Relaxed structures from a DFT study of the aqueous equilibrium [Ir(H2O)6]³⁺ + NH2OH ⇌ [Ir(NH2OH)(H2O)5]³⁺ + H2O; ligand, in any protonation state: hydroxylamine

They can include metastable forms and fragments. Learned potentials proposed many of the starting structures.

A dissolved species (13 H, 1 Ir, 1 N and 6 O atoms, charge +3, singlet), relaxed in B3LYP-D4 in a continuum of water:
21
pbc="F F F"
Ir 0.255 -0.059 -0.076
N -1.317 0.849 0.856
O -2.525 0.156 0.607
H -1.174 0.889 1.876
H -1.418 1.816 0.513
O -1.035 -0.887 -1.454
O 1.856 -1.021 -1.035
O 0.079 -1.668 1.201
O 1.616 0.757 1.245
O 0.4 1.589 -1.307
H -3.258 0.744 0.871
H -0.849 -1.823 -1.657
H -1.955 -0.846 -1.122
H 2.717 -0.858 -0.607
H 1.968 -0.756 -1.967
H -0.749 -2.172 1.084
H 0.803 -2.315 1.108
H 1.647 1.732 1.249
H 1.474 0.486 2.172
H 0.177 1.392 -2.236
H 1.286 1.997 -1.321

A dissolved species (13 H, 1 Ir, 1 N and 6 O atoms, charge +3, singlet), relaxed in B3LYP-D4 in a continuum of water:
21
pbc="F F F"
Ir 0.175 -0.112 0.045
N -0.923 1.588 -0.191
O -2.255 1.288 -0.56
H -0.939 2.122 0.691
H -0.512 2.193 -0.918
O 1.291 -1.875 0.279
O -1.506 -1.157 0.619
O 1.85 0.969 -0.495
O -0.1 -0.581 -1.945
O 0.449 0.414 2.02
H 1.383 0.467 2.294
H -2.323 -0.716 0.312
H 2.602 0.877 0.12
H 2.189 -1.825 -0.097
H -1.038 -0.684 -2.197
H 0.016 -0.2 2.644
H 1.405 -2.147 1.208
H -1.535 -2.069 0.272
H 0.342 -1.409 -2.211
H 2.192 0.738 -1.379
H -2.763 2.12 -0.512

A dissolved species (13 H, 1 Ir, 1 N and 6 O atoms, charge +3, singlet), relaxed in B3LYP-D4 in a continuum of water:
21
pbc="F F F"
Ir 0.02 -0.274 0.109
N 0.821 1.266 -0.963
O 0.051 2.442 -0.804
H 0.862 1.04 -1.968
H 1.783 1.458 -0.645
O 1.756 -0.323 1.22
O -0.765 1.074 1.454
O -1.681 -0.231 -1.058
O -0.73 -1.879 1.235
O 0.799 -1.685 -1.183
H 1.678 0.141 2.076
H -1.395 -1.63 1.903
H -2.167 0.613 -1.009
H -1.672 0.863 1.744
H 0.509 -1.577 -2.108
H 0.573 3.183 -1.167
H -2.322 -0.926 -0.816
H 2.048 -1.23 1.431
H -1.141 -2.58 0.697
H 1.774 -1.716 -1.205
H -0.799 1.969 1.058

A dissolved species (13 H, 1 Ir, 1 N and 6 O atoms, charge +3, singlet), relaxed in B3LYP-D4 in a continuum of water:
21
pbc="F F F"
Ir 0.014 -0.262 -0.142
N -1.01 1.444 0.311
O -0.153 2.398 0.907
H -1.781 1.249 0.967
H -1.418 1.856 -0.541
O 0.377 -0.58 1.863
O -1.686 -1.423 0.027
O 1.748 0.827 -0.365
O 1.041 -2.015 -0.671
O -0.416 0.061 -2.134
H -0.652 3.234 0.975
H 0.882 0.139 2.289
H 0.88 -1.398 2.033
H -2.071 -1.43 0.923
H -2.408 -1.173 -0.579
H 1.68 1.692 0.089
H 2.537 0.383 -0.002
H 0.678 -2.823 -0.264
H 1.991 -2.007 -0.454
H 0.264 0.594 -2.588
H -0.495 -0.766 -2.646

A dissolved species with 12 outer waters (37 H, 1 Ir, 1 N and 18 O atoms, charge +3, singlet), relaxed in B3LYP-D4 in a continuum of water:
57
pbc="F F F"
Ir -0.045 -0.494 0.148
N -1.81 0.198 0.931
O -2.948 -0.487 0.429
H -1.798 0.094 1.959
H -1.931 1.204 0.714
O -1.098 -1.47 -1.341
O 1.779 -1.202 -0.615
O -0.123 -2.139 1.399
O 0.991 0.474 1.649
O 0.054 1.149 -1.105
H -3.748 0.091 0.638
H -0.79 -2.408 -1.532
H -2.037 -1.503 -1.079
H 2.557 -0.58 -0.453
H 1.746 -1.377 -1.596
H -1.04 -2.542 1.476
H 0.479 -2.862 1.078
H 0.849 1.481 1.636
H 0.576 0.2 2.51
H 0.02 0.877 -2.079
H 0.899 1.68 -1.018
O -0.617 -0.121 3.723
H -0.575 -1.007 4.115
H -0.629 0.489 4.477
O 2.307 2.568 -1.068
H 2.528 2.861 -1.965
H 2.362 3.373 -0.497
O -0.05 -3.799 -1.945
H 0.519 -4.06 -1.184
H -0.577 -4.575 -2.188
O 0.13 0.472 -3.632
H -0.739 0.314 -4.033
H 0.568 -0.411 -3.599
O -1.704 2.978 0.06
H -1.208 2.584 -0.685
H -2.263 3.675 -0.314
O -2.611 -2.98 1.608
H -2.974 -2.179 1.17
H -2.841 -3.718 1.023
O 1.599 -3.82 0.234
H 2.248 -4.406 0.653
H 2.079 -3.017 -0.057
O 1.477 -1.878 -3.195
H 0.965 -2.693 -2.989
H 2.24 -2.158 -3.723
O 3.792 0.431 -0.267
H 4.035 0.523 0.668
H 3.35 1.282 -0.509
O 0.452 3.009 1.803
H -0.332 3.141 1.223
H 1.134 3.627 1.464
O 2.402 4.669 0.68
H 3.244 4.807 1.143
H 2.121 5.552 0.39
O -4.997 1.064 0.962
H -5.249 1.023 1.899
H -4.772 1.996 0.808
